Relaxed structures from a DFT study of S substituting for Ru at the Σ7 (321)[-111] symmetric tilt grain boundary in CsCl-type RuAl

They can include metastable forms and reference structures, such as a clean host or a free molecule. Learned potentials proposed many of the starting structures, and made any amorphous part.

A periodic cell (Al90Ru89S), relaxed in r2SCAN with the first 24 atoms held:
180
Lattice="8.6113 -6.4441 0 6.889 6.4441 0 0 0 24.3946" pbc="T T T"
Ru 3.424 -1.049 1.202
Ru 8.591 -1.049 1.202
Ru 13.757 -1.049 1.202
Al 6.037 -1.088 1.291
Al 11.203 -1.088 1.291
Al 7.759 5.356 1.291
Al 5.936 -0.895 22.916
Al 11.103 -0.895 22.916
Al 7.659 5.549 22.916
Ru 3.324 -0.909 22.984
Ru 8.491 -0.909 22.984
Ru 13.658 -0.909 22.984
Al 4.276 -3.051 24.081
Al 9.443 -3.051 24.081
Al 5.999 3.393 24.081
Ru 6.864 -3.088 24.207
Ru 12.03 -3.088 24.207
Ru 8.586 3.356 24.207
Al 7.646 -5.486 24.324
Al 4.201 0.958 24.324
Al 9.368 0.958 24.324
Ru 1.652 1.001 24.379
Ru 6.818 1.001 24.379
Ru 11.985 1.001 24.379
Ru 8.749 -5.153 2.072
Ru 5.307 1.292 2.076
Ru 10.47 1.295 2.075
Al 2.756 1.288 2.182
Al 7.922 1.286 2.184
Al 13.085 1.291 2.17
Ru 5.099 -2.897 2.694
Al 7.685 -2.867 2.743
Ru 10.266 -2.901 2.692
Ru 6.82 3.542 2.69
Al 4.24 3.576 2.747
Al 9.408 3.575 2.749
Ru 1.737 -0.573 3.614
Al 4.331 -0.578 3.628
Ru 6.903 -0.572 3.62
Al 9.498 -0.572 3.623
Ru 12.069 -0.571 3.612
Al 14.663 -0.578 3.623
Ru 6.949 -4.695 4.43
Ru 3.516 1.747 4.45
Al 9.543 -4.706 4.466
Al 6.104 1.739 4.478
Al 11.266 1.743 4.47
Ru 8.678 1.751 4.454
Al 11.184 -2.423 5.143
Al 7.738 4.018 5.149
Ru 3.452 -2.418 5.172
Al 6.022 -2.423 5.162
Ru 8.619 -2.41 5.158
Ru 5.173 4.024 5.165
Al 2.61 -0.126 5.996
Ru 5.198 -0.119 6.007
Al 7.78 -0.119 6.006
Ru 10.363 -0.115 5.998
Al 12.944 -0.118 5.985
Ru 6.918 6.318 5.991
Al 7.791 -4.255 6.77
Ru 10.386 -4.261 6.813
Al 4.376 2.189 6.843
Ru 6.946 2.186 6.839
Al 9.537 2.182 6.848
Ru 12.102 2.189 6.827
Al 9.493 -1.952 7.547
Ru 12.076 -1.977 7.547
Al 4.318 -1.976 7.57
Ru 6.911 -1.967 7.582
Al 6.041 4.476 7.558
Ru 8.627 4.452 7.561
Al 0.895 0.296 8.363
Ru 3.488 0.327 8.366
Al 6.066 0.325 8.397
Ru 8.648 0.329 8.398
Al 11.227 0.326 8.371
Ru 13.812 0.339 8.354
Ru 8.65 -3.822 9.108
Al 6.11 -3.776 9.217
Al 11.293 -3.786 9.194
Ru 5.261 2.649 9.261
Al 7.854 2.648 9.255
Ru 10.414 2.63 9.27
Al 2.556 -1.558 9.893
Al 12.899 -1.515 9.876
Ru 5.168 -1.543 9.978
Al 7.764 -1.536 9.968
Ru 10.358 -1.528 9.954
Ru 6.878 4.888 9.972
Al 7.817 -5.649 10.671
Ru 1.841 0.82 10.7
Al 4.41 0.836 10.686
Al 9.536 0.804 10.741
Ru 7.012 0.838 10.795
Ru 12.161 0.886 10.757
Al 9.364 -3.501 11.357
Al 6.049 3.021 11.837
Ru 3.419 3.062 11.81
Al 11.178 3.06 11.818
Ru 6.856 -3.449 11.969
Ru 8.621 3.085 12.016
Al 6.125 -1.019 12.145
Al 7.796 5.506 12.132
Ru 13.745 -1.059 12.209
Ru 3.465 -0.968 12.179
Al 11.255 -0.874 12.173
Ru 8.756 -1.165 12.341
S 10.225 -2.772 13.353
Ru 6.913 1.034 13.402
Ru 12.087 1.102 13.408
Ru 1.743 1.173 13.377
Al 7.752 -5.387 13.487
Al 9.468 1.034 13.475
Al 4.31 1.104 13.475
Ru 4.998 -1.281 14.299
Ru 6.801 5.191 14.304
Al 2.414 -1.266 14.377
Al 7.516 -1.211 14.45
Al 12.814 -1.19 14.471
Ru 8.634 -3.472 14.886
Al 7.815 2.876 14.934
Ru 10.397 2.878 14.878
Ru 5.23 2.952 14.86
Al 6.062 -3.542 15.001
Al 11.352 -3.604 15.23
Al 0.859 0.608 15.837
Ru 3.446 0.562 15.834
Al 5.994 0.599 15.835
Ru 8.6 0.587 15.83
Al 11.185 0.606 15.852
Ru 13.786 0.635 15.852
Al 4.24 -1.756 16.698
Ru 6.839 -1.743 16.684
Al 9.411 -1.732 16.698
Ru 12.016 -1.702 16.707
Al 5.981 4.719 16.689
Ru 8.558 4.7 16.659
Al 7.758 -4.003 17.416
Ru 10.317 -4.011 17.426
Al 4.338 2.423 17.396
Ru 6.885 2.421 17.378
Al 9.487 2.432 17.369
Ru 12.045 2.425 17.409
Ru 8.593 -6.325 18.22
Al 2.558 0.109 18.219
Ru 5.137 0.109 18.218
Al 7.721 0.113 18.227
Ru 10.306 0.108 18.198
Al 12.905 0.14 18.241
Al 7.685 4.244 19.048
Ru 3.386 -2.199 19.063
Al 5.957 -2.196 19.069
Ru 8.556 -2.19 19.075
Al 11.123 -2.195 19.087
Ru 5.125 4.247 19.059
Ru 6.868 -4.475 19.797
Al 9.453 -4.497 19.792
Al 6.015 1.949 19.764
Al 11.176 1.942 19.773
Ru 3.423 1.959 19.786
Ru 8.59 1.964 19.779
Ru 1.681 -0.36 20.604
Ru 6.846 -0.355 20.606
Ru 12.018 -0.357 20.61
Al 4.272 -0.336 20.601
Al 9.444 -0.331 20.599
Al 14.607 -0.337 20.6
Al 4.181 3.752 21.449
Ru 5.049 -2.677 21.476
Al 7.62 -2.692 21.464
Ru 10.219 -2.677 21.482
Ru 6.775 3.767 21.466
Al 9.342 3.751 21.456
Al 2.63 1.506 22.106
Al 7.794 1.508 22.104
Al 12.96 1.508 22.111
Ru 8.637 -4.932 22.19
Ru 5.193 1.512 22.183
Ru 10.354 1.517 22.185

A periodic cell (Al90Ru89S), relaxed in r2SCAN with the first 24 atoms held:
180
Lattice="8.6113 -6.4441 0 6.889 6.4441 0 0 0 24.3946" pbc="T T T"
Ru 3.424 -1.049 1.202
Ru 8.591 -1.049 1.202
Ru 13.757 -1.049 1.202
Al 6.037 -1.088 1.291
Al 11.203 -1.088 1.291
Al 7.759 5.356 1.291
Al 5.936 -0.895 22.916
Al 11.103 -0.895 22.916
Al 7.659 5.549 22.916
Ru 3.324 -0.909 22.984
Ru 8.491 -0.909 22.984
Ru 13.658 -0.909 22.984
Al 4.276 -3.051 24.081
Al 9.443 -3.051 24.081
Al 5.999 3.393 24.081
Ru 6.864 -3.088 24.207
Ru 12.03 -3.088 24.207
Ru 8.586 3.356 24.207
Al 7.646 -5.486 24.324
Al 4.201 0.958 24.324
Al 9.368 0.958 24.324
Ru 1.652 1.001 24.379
Ru 6.818 1.001 24.379
Ru 11.985 1.001 24.379
Ru 8.755 -5.124 2.072
Ru 5.313 1.325 2.07
Ru 10.474 1.322 2.07
Al 2.762 1.317 2.18
Al 7.927 1.323 2.178
Al 13.093 1.317 2.175
Ru 5.093 -2.871 2.706
Ru 10.259 -2.874 2.703
Ru 6.814 3.576 2.712
Al 7.68 -2.841 2.757
Al 4.237 3.605 2.764
Al 9.404 3.605 2.763
Ru 1.737 -0.532 3.623
Al 4.331 -0.53 3.628
Ru 6.901 -0.528 3.615
Al 9.497 -0.53 3.627
Ru 12.07 -0.532 3.617
Al 14.666 -0.532 3.637
Ru 6.949 -4.65 4.448
Al 9.539 -4.662 4.481
Ru 3.508 1.797 4.459
Al 6.098 1.788 4.484
Ru 8.671 1.798 4.456
Al 11.26 1.787 4.476
Ru 3.446 -2.359 5.175
Al 6.015 -2.368 5.154
Ru 8.614 -2.361 5.166
Al 11.179 -2.371 5.151
Ru 5.171 4.079 5.183
Al 7.737 4.072 5.167
Al 2.613 -0.056 6.02
Ru 5.191 -0.055 6.008
Al 7.773 -0.058 6.003
Ru 10.359 -0.056 6.002
Al 12.944 -0.058 6.005
Ru 6.922 6.381 6.022
Al 7.803 -4.188 6.819
Ru 10.383 -4.19 6.837
Ru 6.938 2.254 6.85
Al 9.534 2.266 6.844
Ru 12.104 2.26 6.831
Al 4.37 2.249 6.863
Al 9.468 -1.891 7.545
Al 4.303 -1.884 7.561
Ru 6.89 -1.9 7.562
Ru 12.065 -1.913 7.558
Al 6.033 4.541 7.583
Ru 8.618 4.544 7.582
Al 0.906 0.409 8.435
Ru 3.465 0.418 8.42
Al 6.041 0.397 8.393
Ru 8.64 0.426 8.382
Al 11.232 0.418 8.367
Ru 13.824 0.413 8.385
Al 6.121 -3.703 9.228
Ru 8.671 -3.716 9.206
Al 11.278 -3.712 9.243
Al 7.853 2.755 9.249
Ru 5.25 2.729 9.298
Ru 10.423 2.739 9.261
Al 2.536 -1.437 9.927
Al 7.705 -1.441 9.879
Ru 10.325 -1.42 9.919
Al 12.872 -1.446 9.878
Ru 5.14 -1.469 9.967
Ru 6.876 4.994 9.999
Al 7.829 -5.495 10.708
Al 4.381 0.897 10.73
Al 9.551 0.948 10.706
Ru 12.16 0.945 10.76
Ru 6.985 0.964 10.777
Ru 1.837 0.965 10.895
Al 9.379 -3.159 11.526
Al 11.211 3.07 11.844
Al 6.048 3.087 11.921
Ru 6.879 -3.336 12.031
Ru 8.624 3.1 12.014
Ru 3.447 3.175 12.018
Al 6.13 -0.924 12.115
Al 11.245 -0.891 12.101
Ru 3.527 -1.033 12.229
Ru 13.847 -0.953 12.155
Ru 8.645 -0.897 12.16
Al 7.854 5.514 12.182
S 10.357 -4.587 13.097
Ru 6.915 1.064 13.408
Ru 12.034 1.065 13.398
Al 7.621 -5.409 13.48
Al 4.313 1.072 13.493
Al 9.462 1.076 13.505
Ru 5.037 -1.335 14.264
Ru 10.233 -1.326 14.28
Ru 6.72 5.032 14.289
Al 2.395 -1.389 14.393
Al 7.611 -1.343 14.351
Al 12.734 -1.316 14.355
Ru 8.736 -3.634 14.761
Ru 5.222 2.849 14.922
Ru 10.412 2.847 14.932
Al 6.102 -3.607 14.963
Al 7.829 2.807 15.007
Al 11.315 -3.574 15.143
Ru 3.443 0.503 15.822
Al 6.022 0.517 15.828
Ru 8.607 0.514 15.829
Al 11.178 0.524 15.836
Ru 13.781 0.519 15.811
Al 0.821 0.488 15.861
Ru 6.863 -1.809 16.633
Al 4.261 -1.801 16.685
Al 9.43 -1.804 16.664
Ru 12.026 -1.761 16.686
Al 5.973 4.659 16.722
Ru 8.558 4.652 16.671
Al 7.762 -4.075 17.347
Ru 10.319 -4.101 17.375
Al 4.32 2.381 17.387
Ru 6.881 2.361 17.395
Al 9.485 2.373 17.371
Ru 12.053 2.361 17.381
Ru 8.58 -6.371 18.232
Al 2.554 0.06 18.222
Ru 5.138 0.065 18.206
Al 7.72 0.058 18.21
Ru 10.302 0.064 18.216
Al 12.896 0.082 18.223
Al 5.966 -2.237 19.036
Ru 8.562 -2.245 19.037
Ru 3.393 -2.239 19.055
Al 11.126 -2.247 19.052
Ru 5.111 4.209 19.07
Al 7.682 4.203 19.06
Ru 6.878 -4.511 19.772
Al 9.467 -4.526 19.776
Ru 3.43 1.925 19.781
Al 6.017 1.911 19.772
Ru 8.598 1.925 19.774
Al 11.188 1.915 19.765
Ru 1.679 -0.389 20.6
Al 4.273 -0.369 20.594
Ru 6.843 -0.388 20.59
Al 9.434 -0.375 20.596
Ru 12.01 -0.387 20.598
Al 14.603 -0.366 20.607
Al 7.629 -2.706 21.447
Ru 5.058 -2.696 21.471
Ru 10.225 -2.697 21.477
Al 4.18 3.731 21.461
Ru 6.78 3.745 21.478
Al 9.349 3.733 21.455
Al 2.627 1.485 22.099
Al 7.793 1.481 22.095
Al 12.961 1.488 22.095
Ru 8.636 -4.945 22.181
Ru 5.191 1.495 22.181
Ru 10.358 1.496 22.176

A periodic cell (Al90Ru89S), relaxed in r2SCAN with the first 24 atoms held:
180
Lattice="8.6113 -6.4441 0 6.889 6.4441 0 0 0 24.3946" pbc="T T T"
Ru 3.424 -1.049 1.202
Ru 8.591 -1.049 1.202
Ru 13.757 -1.049 1.202
Al 6.037 -1.088 1.291
Al 11.203 -1.088 1.291
Al 7.759 5.356 1.291
Al 5.936 -0.895 22.916
Al 11.103 -0.895 22.916
Al 7.659 5.549 22.916
Ru 3.324 -0.909 22.984
Ru 8.491 -0.909 22.984
Ru 13.658 -0.909 22.984
Al 4.276 -3.051 24.081
Al 9.443 -3.051 24.081
Al 5.999 3.393 24.081
Ru 6.864 -3.088 24.207
Ru 12.03 -3.088 24.207
Ru 8.586 3.356 24.207
Al 7.646 -5.486 24.324
Al 4.201 0.958 24.324
Al 9.368 0.958 24.324
Ru 1.652 1.001 24.379
Ru 6.818 1.001 24.379
Ru 11.985 1.001 24.379
Ru 8.758 -5.14 2.074
Ru 5.315 1.307 2.078
Ru 10.478 1.308 2.074
Al 2.763 1.3 2.185
Al 7.93 1.304 2.185
Al 13.095 1.3 2.182
Ru 5.101 -2.886 2.699
Ru 10.268 -2.889 2.702
Ru 6.823 3.557 2.709
Al 7.688 -2.856 2.752
Al 4.245 3.588 2.761
Al 9.411 3.591 2.763
Ru 1.741 -0.555 3.624
Al 4.334 -0.561 3.631
Ru 6.907 -0.554 3.617
Al 9.502 -0.554 3.627
Ru 12.077 -0.554 3.621
Al 14.671 -0.555 3.638
Ru 6.963 -4.671 4.452
Al 9.549 -4.691 4.482
Ru 3.519 1.764 4.461
Al 6.11 1.76 4.489
Ru 8.686 1.773 4.46
Al 11.276 1.764 4.478
Al 11.188 -2.404 5.147
Ru 3.454 -2.395 5.184
Al 6.02 -2.401 5.153
Ru 8.623 -2.394 5.168
Ru 5.182 4.05 5.18
Al 7.749 4.046 5.177
Al 2.614 -0.108 6.021
Ru 5.202 -0.096 6.008
Al 7.785 -0.092 5.997
Ru 10.374 -0.086 6.001
Al 12.962 -0.085 6.008
Ru 6.926 6.348 6.026
Al 7.828 -4.227 6.844
Ru 10.4 -4.235 6.835
Ru 12.121 2.218 6.836
Al 4.388 2.211 6.854
Ru 6.955 2.213 6.856
Al 9.553 2.234 6.862
Al 9.501 -1.928 7.548
Ru 12.083 -1.948 7.536
Al 4.312 -1.945 7.568
Ru 6.916 -1.945 7.555
Al 6.048 4.506 7.588
Ru 8.611 4.491 7.62
Al 0.912 0.35 8.411
Ru 3.497 0.362 8.396
Al 6.069 0.354 8.384
Ru 8.669 0.369 8.371
Al 11.241 0.358 8.378
Ru 13.834 0.37 8.423
Al 11.329 -3.753 9.214
Al 6.171 -3.745 9.217
Ru 8.753 -3.74 9.234
Ru 5.255 2.694 9.294
Al 7.862 2.687 9.273
Ru 10.446 2.674 9.295
Al 12.86 -1.464 9.835
Al 2.565 -1.502 9.912
Al 7.755 -1.519 9.872
Ru 5.175 -1.525 9.963
Ru 10.371 -1.515 9.974
Ru 6.825 4.944 10.094
Al 7.891 -5.493 10.682
Al 4.424 0.85 10.704
Ru 7.044 0.798 10.732
Al 9.567 0.854 10.71
Ru 1.865 0.93 10.794
Ru 12.177 0.914 10.775
Al 6.157 2.801 11.788
Al 9.578 -3.356 11.869
Al 11.255 3.069 11.875
Ru 6.961 -3.453 11.982
Ru 8.665 3.069 12.014
Al 6.128 -1.01 12.141
Al 11.205 -0.899 12.132
Ru 3.618 3.165 12.051
Al 7.982 5.487 12.136
Ru 3.558 -0.995 12.191
Ru 8.621 -1.041 12.179
S 5.362 4.96 12.159
Ru 6.908 1.006 13.424
Ru 1.737 1.074 13.405
Ru 12.068 1.092 13.396
Al 7.763 -5.35 13.54
Al 9.456 1.042 13.498
Al 4.31 1.078 13.494
Ru 6.725 5.111 14.167
Ru 5.032 -1.306 14.312
Ru 10.257 -1.311 14.292
Al 2.421 -1.298 14.385
Al 7.608 -1.284 14.412
Al 12.764 -1.252 14.401
Ru 8.685 -3.531 14.919
Al 7.79 2.843 14.946
Ru 5.196 2.885 14.922
Ru 10.386 2.888 14.891
Al 6.093 -3.571 14.992
Al 11.258 -3.582 14.986
Al 0.819 0.547 15.817
Ru 3.416 0.554 15.823
Al 5.996 0.565 15.842
Ru 8.597 0.563 15.843
Al 11.165 0.57 15.838
Ru 13.751 0.569 15.81
Ru 8.514 4.673 16.629
Al 4.213 -1.765 16.692
Ru 6.818 -1.76 16.675
Al 9.404 -1.751 16.691
Ru 11.991 -1.76 16.674
Al 5.951 4.688 16.655
Ru 10.316 -4.054 17.381
Al 7.754 -4.034 17.365
Al 4.307 2.403 17.363
Ru 6.874 2.399 17.38
Al 9.477 2.416 17.358
Ru 12.041 2.401 17.393
Ru 8.564 -6.35 18.2
Al 2.535 0.083 18.203
Ru 5.122 0.093 18.215
Al 7.71 0.096 18.221
Ru 10.295 0.099 18.218
Al 12.879 0.097 18.214
Ru 5.104 4.231 19.046
Al 7.671 4.233 19.045
Ru 3.374 -2.215 19.051
Al 5.947 -2.217 19.061
Ru 8.547 -2.214 19.055
Al 11.118 -2.219 19.052
Ru 6.869 -4.496 19.776
Al 9.454 -4.513 19.763
Ru 3.42 1.943 19.77
Al 6.009 1.935 19.763
Al 11.179 1.938 19.77
Ru 8.589 1.95 19.773
Ru 1.673 -0.371 20.594
Al 4.265 -0.354 20.597
Ru 6.839 -0.369 20.599
Al 9.431 -0.35 20.599
Ru 12.007 -0.372 20.596
Al 14.6 -0.351 20.594
Al 4.176 3.744 21.448
Ru 5.052 -2.687 21.475
Al 7.621 -2.7 21.453
Ru 10.218 -2.686 21.47
Al 9.343 3.745 21.452
Ru 6.773 3.758 21.468
Al 2.624 1.496 22.097
Al 7.792 1.497 22.098
Al 12.959 1.495 22.099
Ru 8.635 -4.938 22.18
Ru 5.189 1.507 22.178
Ru 10.356 1.505 22.179

A periodic cell (Al90Ru89S), relaxed in r2SCAN with the first 24 atoms held:
180
Lattice="8.6113 -6.4441 0 6.889 6.4441 0 0 0 24.3946" pbc="T T T"
Ru 3.424 -1.049 1.202
Ru 8.591 -1.049 1.202
Ru 13.757 -1.049 1.202
Al 6.037 -1.088 1.291
Al 11.203 -1.088 1.291
Al 7.759 5.356 1.291
Al 5.936 -0.895 22.916
Al 11.103 -0.895 22.916
Al 7.659 5.549 22.916
Ru 3.324 -0.909 22.984
Ru 8.491 -0.909 22.984
Ru 13.658 -0.909 22.984
Al 4.276 -3.051 24.081
Al 9.443 -3.051 24.081
Al 5.999 3.393 24.081
Ru 6.864 -3.088 24.207
Ru 12.03 -3.088 24.207
Ru 8.586 3.356 24.207
Al 7.646 -5.486 24.324
Al 4.201 0.958 24.324
Al 9.368 0.958 24.324
Ru 1.652 1.001 24.379
Ru 6.818 1.001 24.379
Ru 11.985 1.001 24.379
Ru 8.754 -5.126 2.071
Ru 5.308 1.313 2.072
Ru 10.474 1.315 2.076
Al 2.758 1.309 2.182
Al 7.924 1.306 2.185
Al 13.093 1.314 2.183
Ru 5.092 -2.877 2.709
Ru 10.258 -2.876 2.703
Ru 6.813 3.565 2.704
Al 7.681 -2.842 2.767
Al 4.232 3.594 2.754
Al 9.401 3.596 2.758
Ru 1.731 -0.544 3.619
Al 4.328 -0.541 3.637
Ru 6.894 -0.542 3.627
Al 9.49 -0.546 3.635
Ru 12.063 -0.54 3.618
Al 14.66 -0.539 3.624
Ru 6.953 -4.651 4.462
Al 9.543 -4.667 4.476
Ru 3.503 1.786 4.456
Al 6.093 1.771 4.481
Ru 8.671 1.787 4.46
Al 11.264 1.776 4.485
Ru 3.445 -2.379 5.172
Al 6.015 -2.381 5.178
Ru 8.616 -2.383 5.189
Al 11.176 -2.388 5.162
Ru 5.164 4.068 5.161
Al 7.732 4.06 5.162
Al 2.609 -0.076 6.006
Ru 5.194 -0.071 6.017
Al 7.775 -0.076 6.014
Ru 10.357 -0.072 6.01
Al 12.949 -0.059 5.999
Ru 6.914 6.381 5.996
Al 4.372 2.243 6.846
Ru 6.933 2.232 6.841
Ru 12.106 2.23 6.849
Al 7.817 -4.204 6.877
Ru 10.374 -4.228 6.858
Al 9.533 2.242 6.854
Al 4.328 -1.921 7.541
Ru 12.088 -1.893 7.546
Al 6.038 4.538 7.518
Ru 6.93 -1.931 7.593
Al 9.495 -1.92 7.571
Ru 8.626 4.532 7.569
Al 0.872 0.354 8.375
Ru 3.487 0.367 8.417
Al 6.062 0.377 8.4
Ru 8.645 0.391 8.403
Al 11.217 0.374 8.392
Ru 13.824 0.396 8.406
Al 11.371 -3.702 9.087
Al 6.164 -3.704 9.244
Al 7.887 2.719 9.207
Ru 5.265 2.735 9.29
Ru 10.467 2.725 9.261
Ru 8.785 -3.749 9.432
Al 2.475 -1.529 9.892
Al 7.669 -1.464 9.91
Al 12.796 -1.428 9.902
Ru 5.098 -1.481 9.967
Ru 10.293 -1.466 9.975
Ru 6.784 4.921 9.959
Al 7.67 -5.5 10.72
Al 4.372 0.97 10.718
Al 9.521 0.991 10.701
Ru 6.954 1.023 10.794
Ru 12.084 1.01 10.798
S 10.334 -4.551 11.136
Ru 6.862 -3.326 12.098
Ru 3.495 -0.93 12.073
Al 6.094 -0.903 12.11
Ru 13.827 -0.931 12.125
Ru 8.606 -0.83 12.101
Al 11.213 -0.849 12.141
Al 6.018 3.112 12.139
Ru 8.596 3.117 12.095
Al 11.186 3.125 12.143
Al 7.836 5.543 12.057
Ru 12.016 -3.225 12.167
Al 9.354 -3.078 12.682
Ru 1.781 1.047 13.332
Ru 6.93 1.056 13.419
Ru 12.107 1.051 13.435
Al 7.776 -5.393 13.509
Al 4.333 1.023 13.498
Al 9.505 1.051 13.506
Ru 6.809 5.103 14.242
Ru 5.069 -1.372 14.255
Al 2.466 -1.332 14.318
Al 7.645 -1.335 14.348
Ru 10.267 -1.318 14.322
Al 12.797 -1.324 14.368
Ru 5.214 2.854 14.908
Ru 10.39 2.854 14.93
Al 6.076 -3.604 14.995
Ru 8.623 -3.607 15.011
Al 11.234 -3.609 14.982
Al 7.813 2.851 14.965
Al 0.855 0.526 15.798
Ru 3.418 0.534 15.806
Al 5.992 0.517 15.82
Ru 8.591 0.541 15.831
Ru 13.774 0.531 15.837
Al 11.183 0.54 15.852
Ru 8.561 4.661 16.641
Al 4.246 -1.768 16.667
Ru 6.833 -1.778 16.654
Al 9.41 -1.772 16.686
Ru 12.009 -1.791 16.671
Al 5.976 4.661 16.656
Al 7.742 -4.062 17.412
Ru 10.324 -4.069 17.392
Al 4.313 2.374 17.361
Ru 6.878 2.375 17.375
Al 9.477 2.389 17.372
Ru 12.041 2.381 17.394
Ru 8.588 -6.374 18.205
Al 2.558 0.075 18.201
Ru 5.136 0.077 18.212
Al 7.719 0.076 18.214
Ru 10.303 0.077 18.219
Al 12.89 0.076 18.217
Ru 3.393 -2.226 19.047
Ru 5.117 4.213 19.045
Al 7.687 4.209 19.04
Al 5.965 -2.231 19.051
Ru 8.56 -2.224 19.059
Al 11.129 -2.232 19.058
Ru 6.872 -4.514 19.787
Al 9.461 -4.524 19.769
Ru 3.432 1.933 19.774
Al 6.021 1.923 19.764
Ru 8.596 1.934 19.774
Al 11.183 1.923 19.772
Ru 1.682 -0.383 20.591
Al 4.273 -0.365 20.598
Ru 6.847 -0.38 20.597
Al 9.441 -0.362 20.601
Ru 12.016 -0.383 20.598
Al 14.608 -0.366 20.593
Al 4.185 3.738 21.45
Al 9.352 3.739 21.449
Ru 5.059 -2.693 21.472
Al 7.627 -2.707 21.455
Ru 10.226 -2.696 21.476
Ru 6.782 3.751 21.469
Al 2.628 1.487 22.097
Al 7.793 1.491 22.098
Al 12.959 1.489 22.104
Ru 8.637 -4.947 22.178
Ru 5.194 1.501 22.178
Ru 10.356 1.5 22.179
